Relaxed surfaces of Cs2K2Ni3F10 (I4/mmm)

Miller indices refer to the conventional cell with roughly a = 4.0 Å, c = 30.6 Å. A slab's termination, or an adsorbate's site, needn't be the most stable one. Unless it was free, the lattice is the bulk crystal's, which may come from another functional.

A (316) slab (20 Cs, 100 F, 20 K and 30 Ni atoms), relaxed in r2SCAN+rVV10 with the first 78 atoms held:
170
Lattice="12.8095 0 0 5.1238 15.702 0 0 0 30.4621" pbc="T T F"
F 7.045 15.203 12.462
F 13.45 15.203 12.462
F 3.843 1.538 12.608
K 10.247 1.549 12.606
F 5.764 3.605 12.747
F 12.169 3.605 12.747
F 7.685 5.673 12.886
K 14.09 5.661 12.889
F 3.202 7.71 13.032
F 9.607 7.71 13.032
Cs 5.124 10.033 13.106
Ni 8.966 15.326 13.091
F 11.528 9.828 13.158
Ni 7.685 3.762 13.368
Ni 11.528 7.9 13.645
Cs 15.371 13.192 13.63
F 8.966 13.397 13.578
F 10.888 15.516 13.704
F 17.293 15.516 13.704
K 1.281 1.862 13.848
F 7.685 1.851 13.85
F 3.202 3.919 13.989
F 9.607 3.919 13.989
K 5.124 5.975 14.131
F 11.528 5.986 14.128
F 7.045 8.023 14.274
F 13.45 8.023 14.274
Cs 8.966 10.347 14.348
Ni 12.809 15.639 14.333
F 15.371 10.142 14.4
Ni 11.528 4.075 14.61
F 12.809 13.711 14.82
F 3.202 0.128 14.946
F 9.607 0.128 14.946
Ni 15.371 8.213 14.887
Cs 6.404 13.506 14.872
K 5.124 2.176 15.089
F 11.528 2.165 15.092
F 7.045 4.232 15.231
F 13.45 4.232 15.231
F 2.562 6.3 15.37
K 8.966 6.288 15.373
F 4.483 8.337 15.516
F 10.888 8.337 15.516
Ni 11.528 0.251 15.575
F 6.404 10.455 15.642
Cs 12.809 10.66 15.59
Ni 2.562 4.389 15.852
Ni 6.404 8.527 16.129
Cs 10.247 13.819 16.114
F 16.652 14.024 16.062
F 0.64 0.441 16.188
F 7.045 0.441 16.188
F 2.562 2.478 16.334
K 8.966 2.489 16.331
F 4.483 4.546 16.473
F 10.888 4.546 16.473
F 6.404 6.613 16.612
K 12.809 6.602 16.615
Ni 2.562 0.564 16.817
F 8.326 8.65 16.758
F 14.731 8.65 16.758
Cs 3.843 10.974 16.832
F 10.247 10.769 16.884
Ni 6.404 4.702 17.094
F 7.685 14.338 17.304
F 4.483 0.755 17.43
F 10.888 0.755 17.43
Ni 10.247 8.84 17.371
Cs 14.09 14.133 17.356
F 6.404 2.791 17.576
K 12.809 2.803 17.573
F 1.921 4.859 17.715
F 8.326 4.859 17.715
K 3.843 6.915 17.857
F 10.247 6.927 17.854
F 5.764 8.964 18
F 12.169 8.964 18
F 8.869 8.165 8.037
Ni 9.226 6.539 8.848
F 7.316 2.662 9.107
F 9.055 4.708 9.15
Cs 6.408 8.891 9.191
F 11.033 6.703 9.39
F 12.921 8.684 9.361
Cs 16.689 12.611 9.541
Ni 9.056 2.814 9.777
F 12.412 14.563 9.929
Ni 12.899 6.923 10.036
F 5.898 14.558 10.016
F 9.151 0.928 10.209
K 2.618 0.976 10.304
F 10.953 3.03 10.304
F 4.429 2.903 10.358
K 6.354 4.658 10.41
F 12.884 5.033 10.444
Cs 10.392 9.367 10.405
F 8.292 7 10.504
F 3.942 9.077 10.513
F 14.788 7.05 10.587
Ni 14.126 14.752 10.675
F 14.277 12.783 10.93
Ni 12.789 3.171 10.974
Cs 7.768 12.731 11.008
K 6.357 1.127 11.055
Ni 3.8 7.276 11.24
F 16.047 14.84 11.214
F 9.503 14.9 11.24
F 12.875 1.261 11.348
F 1.869 3.26 11.543
F 8.406 3.334 11.573
K 10.291 5.322 11.707
F 3.919 5.398 11.653
F 5.782 7.369 11.651
F 7.697 9.477 11.733
Cs 14.142 9.788 11.677
F 12.183 7.394 11.821
Ni 5.15 15.015 11.796
Ni 3.828 3.447 12.103
Cs 11.549 13.016 12.118
F 5.154 13.006 12.185
Ni 7.69 7.577 12.379
Ni 6.407 0.862 18.063
Ni 10.237 5.017 18.305
F 14.046 11.153 18.253
Cs 7.654 11.154 18.382
F 1.948 1.083 18.647
Ni 14.078 9.176 18.613
F 8.302 1.066 18.676
K 3.766 3.095 18.658
F 10.274 3.082 18.728
F 11.514 14.69 18.739
Cs 5.097 14.404 18.782
F 12.159 5.172 18.853
F 5.84 5.1 18.993
F 14.107 7.215 19.011
K 7.773 7.404 19.126
F 3.172 9.235 19.182
F 9.734 9.248 19.225
Ni 10.255 1.174 19.329
F 4.999 11.391 19.447
Cs 11.49 11.426 19.488
Ni 14.018 5.316 19.563
F 12.17 1.413 19.934
F 5.812 1.54 19.937
K 7.86 3.435 19.881
F 15.306 14.958 19.854
F 1.126 3.398 20.014
Ni 5.057 9.441 19.963
F 9.624 5.457 20.136
Cs 8.903 14.807 20.063
F 3.136 5.367 20.208
K 11.535 7.483 20.16
F 5 7.361 20.339
Ni 1.268 1.522 20.434
F 6.898 9.447 20.465
F 13.416 9.535 20.469
Ni 4.969 5.53 20.633
Cs 15.453 11.79 20.865
F 3.148 1.93 21.042
F 9.574 1.866 21.059
K 11.468 3.783 21.073
F 6.428 15.498 21.153
F 13.291 5.864 21.283
Cs 12.986 15.384 21.348
K 15.206 7.818 21.37
F 5.363 3.865 21.485
Ni 4.95 1.976 21.612
F 4.138 9.67 21.673
F 5.239 0.357 22.426
